Relaxed crystal structures

Ca8PtGe15O40 (Pm), relaxed in r2SCANh:
{"group": "Pm", "cell": {"a": 7.248, "b": 11.503, "c": 8.281, "beta": 89.08}, "sites": [["Pt", "1a", 0.0736, 0, 0.6656], ["Ge", "1a", 0.8853, 0, 0.3512], ["Ge", "1a", 0.3976, 0, 0.1435], ["Ge", "1a", 0.6089, 0, 0.8439], ["Ge", "1b", 0.1076, 0.5, 0.6467], ["Ge", "1b", 0.8911, 0.5, 0.3554], ["Ge", "1b", 0.3921, 0.5, 0.1463], ["Ge", "1b", 0.6109, 0.5, 0.8534], ["Ge", "2c", 0.013, 0.1318, 0.0039], ["Ge", "2c", 0.002, 0.3748, 0.0005], ["Ge", "2c", 0.4886, 0.127, 0.4962], ["Ge", "2c", 0.4986, 0.3735, 0.4987], ["Ca", "2c", 0.1339, 0.2524, 0.3358], ["Ca", "2c", 0.8614, 0.2506, 0.6661], ["Ca", "2c", 0.3744, 0.2533, 0.8341], ["Ca", "2c", 0.6342, 0.2509, 0.1652], ["O", "2c", 0.9875, 0.1079, 0.4918], ["O", "2c", -0.0022, 0.3971, 0.5017], ["O", "2c", 0.5126, 0.1027, -0.002], ["O", "2c", 0.5029, 0.397, 0.0003], ["O", "2c", 0.1618, 0.2553, 0.0611], ["O", "2c", 0.8482, 0.2508, 0.9457], ["O", "2c", 0.3373, 0.2523, 0.5544], ["O", "2c", 0.6532, 0.25, 0.4433], ["O", "1a", 0.1595, 0, 0.077], ["O", "1a", 0.8629, 0, 0.8699], ["O", "1a", 0.323, 0, 0.5566], ["O", "1a", 0.6477, 0, 0.4247], ["O", "1b", 0.1581, 0.5, 0.0709], ["O", "1b", 0.8443, 0.5, 0.9291], ["O", "1b", 0.3434, 0.5, 0.5715], ["O", "1b", 0.655, 0.5, 0.4278], ["O", "2c", 0.134, 0.1283, 0.8108], ["O", "2c", 0.886, 0.1156, 0.1969], ["O", "2c", 0.3941, 0.1212, 0.2871], ["O", "2c", 0.593, 0.1193, 0.7003], ["O", "2c", 0.1074, 0.3813, 0.7929], ["O", "2c", 0.8942, 0.3813, 0.2085], ["O", "2c", 0.3937, 0.3816, 0.2928], ["O", "2c", 0.6064, 0.3814, 0.7057]]}

Ca8Ge15MoO40 (Pm), relaxed in r2SCANh:
{"group": "Pm", "cell": {"a": 7.292, "b": 11.467, "c": 8.289, "beta": 89.58}, "sites": [["Mo", "1a", 0.09, 0, 0.6684], ["Ge", "1a", 0.8876, 0, 0.352], ["Ge", "1a", 0.3954, 0, 0.1436], ["Ge", "1a", 0.6134, 0, 0.8487], ["Ge", "1b", 0.1088, 0.5, 0.6465], ["Ge", "1b", 0.8909, 0.5, 0.3551], ["Ge", "1b", 0.3916, 0.5, 0.1467], ["Ge", "1b", 0.6105, 0.5, 0.8548], ["Ge", "2c", 0.0052, 0.1309, 0.0032], ["Ge", "2c", 0.0017, 0.3744, 0.0006], ["Ge", "2c", 0.496, 0.1257, 0.4973], ["Ge", "2c", 0.4986, 0.3733, 0.499], ["Ca", "2c", 0.1345, 0.2504, 0.3361], ["Ca", "2c", 0.8606, 0.2528, 0.6646], ["Ca", "2c", 0.3732, 0.2535, 0.8347], ["Ca", "2c", 0.635, 0.2506, 0.1661], ["O", "2c", 0.9869, 0.1067, 0.4929], ["O", "2c", -0.0008, 0.3968, 0.501], ["O", "2c", 0.509, 0.103, -0.0019], ["O", "2c", 0.5023, 0.3969, 0.0011], ["O", "2c", 0.159, 0.2533, 0.0603], ["O", "2c", 0.8457, 0.2515, 0.945], ["O", "2c", 0.3417, 0.2505, 0.555], ["O", "2c", 0.6543, 0.2504, 0.4436], ["O", "1a", 0.1602, 0, 0.0682], ["O", "1a", 0.8624, 0, 0.8938], ["O", "1a", 0.3421, 0, 0.5627], ["O", "1a", 0.6531, 0, 0.4225], ["O", "1b", 0.158, 0.5, 0.0715], ["O", "1b", 0.8442, 0.5, 0.9288], ["O", "1b", 0.3431, 0.5, 0.5712], ["O", "1b", 0.6559, 0.5, 0.4286], ["O", "2c", 0.1232, 0.1327, 0.8024], ["O", "2c", 0.8888, 0.1165, 0.1988], ["O", "2c", 0.3943, 0.1205, 0.2883], ["O", "2c", 0.6037, 0.1195, 0.7034], ["O", "2c", 0.1069, 0.3813, 0.7933], ["O", "2c", 0.8947, 0.3811, 0.2081], ["O", "2c", 0.3939, 0.3811, 0.293], ["O", "2c", 0.605, 0.3814, 0.7068]]}

Ca8Ge15RuO40 (Pm), relaxed in r2SCANh:
{"group": "Pm", "cell": {"a": 7.266, "b": 11.471, "c": 8.281, "beta": 89.32}, "sites": [["Ru", "1a", 0.0831, 0, 0.6606], ["Ge", "1a", 0.8849, 0, 0.3496], ["Ge", "1a", 0.3948, 0, 0.1453], ["Ge", "1a", 0.6109, 0, 0.8496], ["Ge", "1b", 0.1082, 0.5, 0.6463], ["Ge", "1b", 0.891, 0.5, 0.3548], ["Ge", "1b", 0.3918, 0.5, 0.1465], ["Ge", "1b", 0.6108, 0.5, 0.8541], ["Ge", "2c", 0.0078, 0.13, 0.0014], ["Ge", "2c", 0.0017, 0.3742, 0.0002], ["Ge", "2c", 0.4923, 0.1266, 0.4988], ["Ge", "2c", 0.4988, 0.3734, 0.4993], ["Ca", "2c", 0.1344, 0.2514, 0.3349], ["Ca", "2c", 0.8621, 0.2514, 0.665], ["Ca", "2c", 0.3732, 0.2526, 0.8351], ["Ca", "2c", 0.6345, 0.2507, 0.166], ["O", "2c", 0.9887, 0.1067, 0.4912], ["O", "2c", 0.9987, 0.3969, 0.5008], ["O", "2c", 0.5092, 0.103, 1.0003], ["O", "2c", 0.5026, 0.3968, 0.0008], ["O", "2c", 0.1595, 0.2536, 0.0598], ["O", "2c", 0.8467, 0.2507, 0.9441], ["O", "2c", 0.3394, 0.2516, 0.5555], ["O", "2c", 0.654, 0.2498, 0.4441], ["O", "1a", 0.1585, 0, 0.0747], ["O", "1a", 0.8608, 0, 0.8893], ["O", "1a", 0.3322, 0, 0.5656], ["O", "1a", 0.65, 0, 0.4253], ["O", "1b", 0.158, 0.5, 0.0711], ["O", "1b", 0.8444, 0.5, 0.9287], ["O", "1b", 0.3434, 0.5, 0.5716], ["O", "1b", 0.6556, 0.5, 0.4282], ["O", "2c", 0.1313, 0.1265, 0.8061], ["O", "2c", 0.8864, 0.1165, 0.1978], ["O", "2c", 0.3924, 0.1203, 0.2905], ["O", "2c", 0.5996, 0.1192, 0.7037], ["O", "2c", 0.1071, 0.381, 0.7926], ["O", "2c", 0.8941, 0.381, 0.2079], ["O", "2c", 0.394, 0.3812, 0.2931], ["O", "2c", 0.6062, 0.3812, 0.7063]]}

Ca8Ge15OsO40 (Pm), relaxed in r2SCANh:
{"group": "Pm", "cell": {"a": 7.261, "b": 11.485, "c": 8.285, "beta": 89.08}, "sites": [["Os", "1a", 0.0773, 0, 0.6654], ["Ge", "1a", 0.8843, 0, 0.3496], ["Ge", "1a", 0.3968, 0, 0.1446], ["Ge", "1a", 0.6116, 0, 0.8468], ["Ge", "1b", 0.1078, 0.5, 0.6466], ["Ge", "1b", 0.8909, 0.5, 0.3553], ["Ge", "1b", 0.392, 0.5, 0.1468], ["Ge", "1b", 0.6112, 0.5, 0.854], ["Ge", "2c", 0.0112, 0.1314, 0.0033], ["Ge", "2c", 0.0023, 0.3746, 0.0004], ["Ge", "2c", 0.49, 0.1263, 0.4979], ["Ge", "2c", 0.4984, 0.3734, 0.4991], ["Ca", "2c", 0.1341, 0.2518, 0.3358], ["Ca", "2c", 0.8605, 0.251, 0.6651], ["Ca", "2c", 0.3749, 0.2532, 0.8352], ["Ca", "2c", 0.6345, 0.2508, 0.1659], ["O", "2c", 0.9872, 0.1069, 0.4911], ["O", "2c", 0.998, 0.397, 0.5015], ["O", "2c", 0.5123, 0.1028, 0.9995], ["O", "2c", 0.5032, 0.3969, 0.001], ["O", "2c", 0.161, 0.2548, 0.0611], ["O", "2c", 0.8484, 0.2508, 0.9445], ["O", "2c", 0.3382, 0.2519, 0.5555], ["O", "2c", 0.6531, 0.2498, 0.4438], ["O", "1a", 0.1595, 0, 0.0768], ["O", "1a", 0.8649, 0, 0.877], ["O", "1a", 0.3284, 0, 0.5623], ["O", "1a", 0.6489, 0, 0.4245], ["O", "1b", 0.1584, 0.5, 0.0709], ["O", "1b", 0.8447, 0.5, 0.9289], ["O", "1b", 0.3433, 0.5, 0.5716], ["O", "1b", 0.6551, 0.5, 0.4281], ["O", "2c", 0.1362, 0.1262, 0.8099], ["O", "2c", 0.8855, 0.116, 0.1967], ["O", "2c", 0.393, 0.1207, 0.2891], ["O", "2c", 0.5969, 0.1192, 0.7022], ["O", "2c", 0.1076, 0.381, 0.7927], ["O", "2c", 0.8942, 0.3812, 0.2083], ["O", "2c", 0.3937, 0.3814, 0.2933], ["O", "2c", 0.6061, 0.3814, 0.7061]]}

Ca7PtGe16O40 (Pm), relaxed in r2SCANh:
{"group": "Pm", "cell": {"a": 7.33, "b": 11.409, "c": 8.297, "beta": 90.36}, "sites": [["Pt", "1a", 0.989, 0, 0.3472], ["Ca", "1a", 0.8536, 0, 0.6673], ["Ca", "1a", 0.3638, 0, 0.8279], ["Ca", "1a", 0.6161, 0, 0.162], ["Ca", "1b", 0.1403, 0.5, 0.3351], ["Ca", "1b", 0.862, 0.5, 0.6696], ["Ca", "1b", 0.3667, 0.5, 0.8347], ["Ca", "1b", 0.6354, 0.5, 0.1666], ["Ge", "2c", 0.0053, 0.122, 0.996], ["Ge", "2c", 0.0023, 0.3763, -0.0003], ["Ge", "2c", 0.4877, 0.1213, 0.4962], ["Ge", "2c", 0.5023, 0.3766, 0.4993], ["Ge", "2c", 0.1129, 0.2516, 0.6457], ["Ge", "2c", 0.8883, 0.2562, 0.3561], ["Ge", "2c", 0.3917, 0.2506, 0.1447], ["Ge", "2c", 0.609, 0.2492, 0.8535], ["O", "2c", 0.0054, 0.1471, 0.4875], ["O", "2c", -0.0019, 0.354, 0.5059], ["O", "2c", 0.494, 0.1468, -0.0074], ["O", "2c", 0.5034, 0.354, 0.002], ["O", "1a", 0.1597, 0, 0.0424], ["O", "1a", 0.8422, 0, 0.9465], ["O", "1a", 0.3376, 0, 0.5573], ["O", "1a", 0.6442, 0, 0.4448], ["O", "1b", 0.1577, 0.5, 0.0561], ["O", "1b", 0.8454, 0.5, 0.9462], ["O", "1b", 0.3462, 0.5, 0.5554], ["O", "1b", 0.6586, 0.5, 0.4457], ["O", "2c", 0.1568, 0.2497, 0.0691], ["O", "2c", 0.8431, 0.2494, 0.9325], ["O", "2c", 0.3423, 0.251, 0.5693], ["O", "2c", 0.6592, 0.2529, 0.4308], ["O", "2c", 0.0977, 0.1312, 0.7849], ["O", "2c", 0.8954, 0.1312, 0.2067], ["O", "2c", 0.4087, 0.1339, 0.2868], ["O", "2c", 0.6045, 0.132, 0.7035], ["O", "2c", 0.1076, 0.3698, 0.7941], ["O", "2c", 0.8983, 0.3709, 0.2082], ["O", "2c", 0.3938, 0.3709, 0.2928], ["O", "2c", 0.6038, 0.3701, 0.709]]}

Ca8HgGe15O40 (Pm), relaxed in r2SCANh:
{"group": "Pm", "cell": {"a": 7.347, "b": 11.415, "c": 8.34, "beta": 90.36}, "sites": [["Hg", "1a", 0.0637, 0, 0.6555], ["Ge", "1a", 0.8857, 0, 0.3422], ["Ge", "1a", 0.3924, 0, 0.1423], ["Ge", "1a", 0.6107, 0, 0.8509], ["Ge", "1b", 0.1103, 0.5, 0.6461], ["Ge", "1b", 0.891, 0.5, 0.3556], ["Ge", "1b", 0.3911, 0.5, 0.1447], ["Ge", "1b", 0.6081, 0.5, 0.856], ["Ge", "2c", -0.0025, 0.1289, 0.0046], ["Ge", "2c", -0.0006, 0.3742, 0.0012], ["Ge", "2c", 0.5019, 0.124, 0.498], ["Ge", "2c", 0.5002, 0.373, 0.5001], ["Ca", "2c", 0.143, 0.2532, 0.3328], ["Ca", "2c", 0.8596, 0.2558, 0.6679], ["Ca", "2c", 0.3676, 0.2506, 0.8324], ["Ca", "2c", 0.6333, 0.2508, 0.1667], ["O", "2c", 0.9911, 0.1096, 0.4848], ["O", "2c", 0.0011, 0.3962, 0.5007], ["O", "2c", 0.5004, 0.1036, -0.0045], ["O", "2c", 0.4991, 0.3963, 0], ["O", "2c", 0.1559, 0.2519, 0.0569], ["O", "2c", 0.8416, 0.2525, 0.9476], ["O", "2c", 0.3459, 0.2495, 0.5539], ["O", "2c", 0.6558, 0.2507, 0.4452], ["O", "1a", 0.155, 0, 0.0725], ["O", "1a", 0.8458, 0, 0.9297], ["O", "1a", 0.3644, 0, 0.5595], ["O", "1a", 0.6634, 0, 0.4209], ["O", "1b", 0.1571, 0.5, 0.0715], ["O", "1b", 0.8418, 0.5, 0.9303], ["O", "1b", 0.3428, 0.5, 0.57], ["O", "1b", 0.6582, 0.5, 0.4316], ["O", "2c", 0.1046, 0.1315, 0.804], ["O", "2c", 0.8916, 0.1212, 0.2041], ["O", "2c", 0.4001, 0.1212, 0.2859], ["O", "2c", 0.6157, 0.1201, 0.7061], ["O", "2c", 0.1036, 0.3814, 0.7937], ["O", "2c", 0.8965, 0.3812, 0.2087], ["O", "2c", 0.3971, 0.3815, 0.2921], ["O", "2c", 0.6032, 0.3812, 0.7086]]}

Ca8HgGe15O40 (Cm), relaxed in r2SCANh:
{"group": "Cm", "cell": {"a": 14.702, "b": 11.411, "c": 11.151, "beta": 131.59}, "sites": [["Hg", "2a", 0.3585, 0, 0.6564], ["Ge", "2a", 0.1106, 0, 0.3418], ["Ge", "2a", 0.7677, 0, 0.1445], ["Ge", "2a", 0.2316, 0, 0.853], ["Ge", "2a", 0.8794, 0, 0.6454], ["Ge", "2a", 0.6265, 0, 0.3565], ["Ge", "2a", 0.2674, 0, 0.1426], ["Ge", "2a", 0.7313, 0, 0.8542], ["Ge", "4b", 0.5026, 0.1286, 0.008], ["Ge", "4b", 0.499, 0.3739, -0.002], ["Ge", "4b", 0.4999, 0.1232, 0.4983], ["Ge", "4b", 0.5002, 0.3721, 0.4997], ["Ca", "4b", 0.2381, 0.25, 0.333], ["Ca", "4b", 0.2637, 0.2565, 0.6677], ["Ca", "4b", 0.6, 0.25, 0.8324], ["Ca", "4b", 0.9, 0.2512, 0.1665], ["O", "4b", 0.2352, 0.1093, 0.4858], ["O", "4b", 0.2534, 0.3958, 0.5], ["O", "4b", 0.2479, 0.1036, 0.9955], ["O", "4b", 0.2497, 0.3963, 0.0002], ["O", "4b", 0.6064, 0.2523, 0.057], ["O", "4b", 0.3947, 0.2509, 0.9475], ["O", "4b", 0.4499, 0.249, 0.554], ["O", "4b", 0.5505, 0.2488, 0.4452], ["O", "2a", 0.6143, 0, 0.0723], ["O", "2a", 0.3879, 0, 0.9317], ["O", "2a", 0.459, 0, 0.5566], ["O", "2a", 0.5468, 0, 0.4259], ["O", "2a", 0.1139, 0, 0.0723], ["O", "2a", 0.8858, 0, 0.9282], ["O", "2a", 0.9594, 0, 0.5726], ["O", "2a", 0.0407, 0, 0.4271], ["O", "4b", 0.4548, 0.1308, 0.8057], ["O", "4b", 0.0462, 0.1198, 0.2025], ["O", "4b", 0.3436, 0.1207, 0.2856], ["O", "4b", 0.659, 0.1198, 0.7095], ["O", "4b", 0.449, 0.3811, 0.7929], ["O", "4b", 0.0542, 0.3798, 0.2104], ["O", "4b", 0.344, 0.3808, 0.2922], ["O", "4b", 0.6575, 0.3809, 0.7053]]}

Ca8HgGe15O40 (Cm), relaxed in HSEsol:
{"group": "Cm", "cell": {"a": 14.635, "b": 11.352, "c": 11.092, "beta": 131.63}, "sites": [["Hg", "2a", 0.3585, 0, 0.6561], ["Ge", "2a", 0.1107, 0, 0.3419], ["Ge", "2a", 0.7677, 0, 0.1445], ["Ge", "2a", 0.2317, 0, 0.853], ["Ge", "2a", 0.8795, 0, 0.6455], ["Ge", "2a", 0.6264, 0, 0.3565], ["Ge", "2a", 0.2673, 0, 0.1425], ["Ge", "2a", 0.7315, 0, 0.8543], ["Ge", "4b", 0.5025, 0.1285, 0.0078], ["Ge", "4b", 0.4991, 0.3738, -0.0019], ["Ge", "4b", 0.4999, 0.1233, 0.4983], ["Ge", "4b", 0.5003, 0.3721, 0.4997], ["Ca", "4b", 0.2383, 0.25, 0.3331], ["Ca", "4b", 0.2635, 0.2566, 0.6677], ["Ca", "4b", 0.5998, 0.2499, 0.8324], ["Ca", "4b", 0.9001, 0.2513, 0.1664], ["O", "4b", 0.236, 0.109, 0.4869], ["O", "4b", 0.2534, 0.3957, 0.5], ["O", "4b", 0.2478, 0.1037, 0.9955], ["O", "4b", 0.2497, 0.3962, 0.0002], ["O", "4b", 0.6065, 0.2521, 0.0571], ["O", "4b", 0.3945, 0.2508, 0.9472], ["O", "4b", 0.45, 0.2491, 0.5541], ["O", "4b", 0.5505, 0.2488, 0.445], ["O", "2a", 0.6142, 0, 0.0725], ["O", "2a", 0.388, 0, 0.9317], ["O", "2a", 0.4592, 0, 0.5572], ["O", "2a", 0.5465, 0, 0.4258], ["O", "2a", 0.1139, 0, 0.0725], ["O", "2a", 0.8859, 0, 0.9281], ["O", "2a", 0.9598, 0, 0.5729], ["O", "2a", 0.0405, 0, 0.4268], ["O", "4b", 0.4544, 0.1302, 0.805], ["O", "4b", 0.0467, 0.1202, 0.2029], ["O", "4b", 0.3436, 0.1209, 0.2857], ["O", "4b", 0.6589, 0.1201, 0.7095], ["O", "4b", 0.449, 0.3808, 0.7929], ["O", "4b", 0.0543, 0.3796, 0.2105], ["O", "4b", 0.3441, 0.3806, 0.2923], ["O", "4b", 0.6576, 0.3807, 0.7053]]}

Ca8HgGe15O40 (P1), relaxed in r2SCANh:
{"group": "P1", "cell": {"a": 7.335, "b": 11.554, "c": 8.281, "alpha": 89.67, "beta": 89.68, "gamma": 89.27}, "sites": [["Hg", "1a", 0.9916, 0.1267, 0.9923], ["Ge", "1a", 0.0132, 0.3809, 0.0075], ["Ge", "1a", 0.0022, 0.6226, 0.0011], ["Ge", "1a", 0.9846, 0.8686, -0.0048], ["Ge", "1a", 0.5027, 0.1239, 0.4983], ["Ge", "1a", 0.5066, 0.3796, 0.5015], ["Ge", "1a", 0.5005, 0.6244, 0.501], ["Ge", "1a", 0.4981, 0.8761, 0.4977], ["Ca", "1a", 0.1339, -0.0012, 0.3341], ["Ca", "1a", 0.8593, -0.0052, 0.6652], ["Ca", "1a", 0.3669, -0.0035, 0.8313], ["Ca", "1a", 0.6307, -0.0049, 0.1619], ["Ca", "1a", 0.1414, 0.5013, 0.3363], ["Ca", "1a", 0.8651, 0.5025, 0.6697], ["Ca", "1a", 0.368, 0.5018, 0.8354], ["Ca", "1a", 0.6395, 0.5029, 0.1675], ["Ge", "1a", 0.1148, 0.255, 0.64], ["Ge", "1a", 0.8917, 0.2546, 0.3561], ["Ge", "1a", 0.4003, 0.2574, 0.1506], ["Ge", "1a", 0.6026, 0.2512, 0.8521], ["Ge", "1a", 0.1095, 0.7484, 0.6453], ["Ge", "1a", 0.8904, 0.7484, 0.3553], ["Ge", "1a", 0.3863, 0.7487, 0.145], ["Ge", "1a", 0.6059, 0.7489, 0.8544], ["O", "1a", 0.0081, 0.1514, 0.4936], ["O", "1a", -0.0001, 0.3578, 0.5026], ["O", "1a", 0.0002, 0.6462, 0.502], ["O", "1a", -0.0007, 0.8518, 0.4988], ["O", "1a", 0.4944, 0.1502, -0.0031], ["O", "1a", 0.5089, 0.3564, 0.0019], ["O", "1a", 0.4991, 0.6458, 0.001], ["O", "1a", 0.4907, 0.8505, -0.0017], ["O", "1a", 0.1491, 0.9896, 0.0525], ["O", "1a", 0.8124, 0.9685, 0.9341], ["O", "1a", 0.3442, 0.0017, 0.5523], ["O", "1a", 0.6558, -0.0016, 0.4439], ["O", "1a", 0.1621, 0.5042, 0.0581], ["O", "1a", 0.8523, 0.4992, 0.9473], ["O", "1a", 0.3465, 0.5016, 0.5563], ["O", "1a", 0.6607, 0.5028, 0.4487], ["O", "1a", 0.1679, 0.2731, 0.1041], ["O", "1a", 0.8408, 0.2622, 0.9187], ["O", "1a", 0.3473, 0.2523, 0.569], ["O", "1a", 0.662, 0.251, 0.4351], ["O", "1a", 0.153, 0.7483, 0.0715], ["O", "1a", 0.8399, 0.7406, 0.9268], ["O", "1a", 0.3419, 0.7498, 0.5687], ["O", "1a", 0.6556, 0.7495, 0.4282], ["O", "1a", 0.1105, 0.1255, 0.7735], ["O", "1a", 0.8794, 0.1277, 0.2165], ["O", "1a", 0.4037, 0.1343, 0.2919], ["O", "1a", 0.6053, 0.131, 0.7068], ["O", "1a", 0.1184, 0.3647, 0.7986], ["O", "1a", 0.8862, 0.3695, 0.2076], ["O", "1a", 0.4124, 0.3753, 0.2967], ["O", "1a", 0.6034, 0.3707, 0.7081], ["O", "1a", 0.1086, 0.6293, 0.7928], ["O", "1a", 0.8974, 0.6292, 0.2099], ["O", "1a", 0.395, 0.6318, 0.2941], ["O", "1a", 0.603, 0.6307, 0.7083], ["O", "1a", 0.1043, 0.8651, 0.7916], ["O", "1a", 0.8909, 0.8652, 0.2081], ["O", "1a", 0.3925, 0.8693, 0.2909], ["O", "1a", 0.598, 0.8665, 0.7043]]}

Ca8PtGe15O40 (Cm), relaxed in r2SCANh:
{"group": "Cm", "cell": {"a": 14.498, "b": 11.505, "c": 10.916, "beta": 130.68}, "sites": [["Pt", "2a", 0.3733, 0, 0.6704], ["Ge", "2a", 0.122, 0, 0.3544], ["Ge", "2a", 0.7704, 0, 0.1475], ["Ge", "2a", 0.2297, 0, 0.8443], ["Ge", "2a", 0.8742, 0, 0.6424], ["Ge", "2a", 0.6197, 0, 0.3523], ["Ge", "2a", 0.2696, 0, 0.1427], ["Ge", "2a", 0.7294, 0, 0.8535], ["Ge", "4b", 0.5097, 0.1325, 0.0056], ["Ge", "4b", 0.4999, 0.3753, -0.0014], ["Ge", "4b", 0.4945, 0.126, 0.4986], ["Ge", "4b", 0.4967, 0.3726, 0.4964], ["Ca", "4b", 0.2349, 0.247, 0.3359], ["Ca", "4b", 0.2631, 0.2531, 0.6657], ["Ca", "4b", 0.6046, 0.2543, 0.8345], ["Ca", "4b", 0.8998, 0.2494, 0.1653], ["O", "4b", 0.2436, 0.1078, 0.4985], ["O", "4b", 0.2458, 0.397, 0.4955], ["O", "4b", 0.2557, 0.1021, 0.9974], ["O", "4b", 0.2519, 0.3965, 0.0016], ["O", "4b", 0.6115, 0.2569, 0.0611], ["O", "4b", 0.3969, 0.2503, 0.9455], ["O", "4b", 0.4461, 0.2506, 0.5546], ["O", "4b", 0.5481, 0.2479, 0.4432], ["O", "2a", 0.6191, 0, 0.0823], ["O", "2a", 0.3701, 0, 0.8731], ["O", "2a", 0.4428, 0, 0.5597], ["O", "2a", 0.5394, 0, 0.4278], ["O", "2a", 0.1135, 0, 0.0651], ["O", "2a", 0.8841, 0, 0.9261], ["O", "2a", 0.9548, 0, 0.5686], ["O", "2a", 0.0381, 0, 0.4244], ["O", "4b", 0.4762, 0.1281, 0.8147], ["O", "4b", 0.0501, 0.118, 0.2061], ["O", "4b", 0.3415, 0.1196, 0.2879], ["O", "4b", 0.6515, 0.1179, 0.7051], ["O", "4b", 0.4465, 0.3811, 0.7888], ["O", "4b", 0.0428, 0.3836, 0.1993], ["O", "4b", 0.3424, 0.38, 0.2923], ["O", "4b", 0.6516, 0.3801, 0.701]]}

Ca8PtGe15O40 (P2), relaxed in r2SCANh:
{"group": "P2", "cell": {"a": 7.296, "b": 11.464, "c": 8.293, "beta": 90.09}, "sites": [["Pt", "1a", 0, 0.1249, 0], ["Ge", "1a", 0, 0.3791, 0], ["Ge", "1a", 0, 0.6228, 0], ["Ge", "1a", 0, 0.8714, 0], ["Ge", "1d", 0.5, 0.1235, 0.5], ["Ge", "1d", 0.5, 0.3773, 0.5], ["Ge", "1d", 0.5, 0.6236, 0.5], ["Ge", "1d", 0.5, 0.8765, 0.5], ["Ca", "2e", 0.1335, -0.0001, 0.3347], ["Ca", "2e", 0.1354, 0.5003, 0.3337], ["Ca", "2e", 0.3653, -0.0011, 0.8332], ["Ca", "2e", 0.3646, 0.5004, 0.8333], ["Ge", "2e", 0.1102, 0.2513, 0.644], ["Ge", "2e", 0.1092, 0.7492, 0.6452], ["Ge", "2e", 0.3945, 0.2512, 0.1467], ["Ge", "2e", 0.3921, 0.7494, 0.1459], ["O", "1b", 0, 0.1483, 0.5], ["O", "1b", 0, 0.3554, 0.5], ["O", "1b", 0, 0.6459, 0.5], ["O", "1b", 0, 0.853, 0.5], ["O", "1c", 0.5, 0.1472, 0], ["O", "1c", 0.5, 0.3546, 0], ["O", "1c", 0.5, 0.646, 0], ["O", "1c", 0.5, 0.8528, 0], ["O", "2e", 0.1593, 0.9914, 0.0578], ["O", "2e", 0.1568, 0.5009, 0.0553], ["O", "2e", 0.3435, -0.0001, 0.554], ["O", "2e", 0.343, 0.5005, 0.5543], ["O", "2e", 0.1591, 0.2575, 0.0758], ["O", "2e", 0.1573, 0.7479, 0.0717], ["O", "2e", 0.3436, 0.2508, 0.5688], ["O", "2e", 0.3431, 0.7497, 0.5703], ["O", "2e", 0.1138, 0.1263, 0.7815], ["O", "2e", 0.1081, 0.3686, 0.7932], ["O", "2e", 0.105, 0.6299, 0.7925], ["O", "2e", 0.1066, 0.867, 0.7926], ["O", "2e", 0.3955, 0.1312, 0.2921], ["O", "2e", 0.3976, 0.3705, 0.2926], ["O", "2e", 0.3956, 0.6305, 0.2925], ["O", "2e", 0.3955, 0.8689, 0.2925]]}

Ca8PtGe15O40 (C2), relaxed in r2SCANh:
{"group": "C2", "cell": {"a": 14.591, "b": 11.465, "c": 11.051, "beta": 131.37}, "sites": [["Pt", "2a", 0, 0.1252, 0], ["Ge", "2a", 0, 0.3791, 0], ["Ge", "2a", 0, 0.6227, 0], ["Ge", "2a", 0, 0.8715, 0], ["Ge", "2b", 0, 0.1235, 0.5], ["Ge", "2b", 0, 0.3768, 0.5], ["Ge", "2b", 0, 0.6236, 0.5], ["Ge", "2b", 0, 0.877, 0.5], ["Ca", "4c", 0.2344, 0.0002, 0.3352], ["Ca", "4c", 0.2345, 0.4999, 0.3333], ["Ca", "4c", 0.098, 0.9998, 0.8325], ["Ca", "4c", 0.1001, 0.4997, 0.8341], ["Ge", "4c", 0.8759, 0.2514, 0.6426], ["Ge", "4c", 0.8784, 0.7492, 0.6467], ["Ge", "4c", 0.2705, 0.251, 0.1465], ["Ge", "4c", 0.2692, 0.7498, 0.1461], ["O", "4c", 0.2515, 0.1471, 0.5044], ["O", "4c", 0.2509, 0.3542, 0.4998], ["O", "4c", 0.2481, 0.1467, -0.0009], ["O", "4c", 0.2524, 0.3537, 0.001], ["O", "4c", 0.1084, 0.9917, 0.0578], ["O", "4c", 0.1062, 0.5007, 0.0556], ["O", "4c", 0.9484, 0.0001, 0.5537], ["O", "4c", 0.9491, 0.5003, 0.5547], ["O", "4c", 0.1173, 0.2578, 0.0751], ["O", "4c", 0.1149, 0.7478, 0.0729], ["O", "4c", 0.9561, 0.2508, 0.569], ["O", "4c", 0.9567, 0.7497, 0.5702], ["O", "4c", 0.9447, 0.1263, 0.7797], ["O", "4c", 0.9507, 0.3685, 0.793], ["O", "4c", 0.9512, 0.6299, 0.7944], ["O", "4c", 0.9497, 0.8671, 0.7928], ["O", "4c", 0.3435, 0.1311, 0.2921], ["O", "4c", 0.3452, 0.3701, 0.2928], ["O", "4c", 0.3445, 0.6306, 0.2925], ["O", "4c", 0.3441, 0.8694, 0.2923]]}
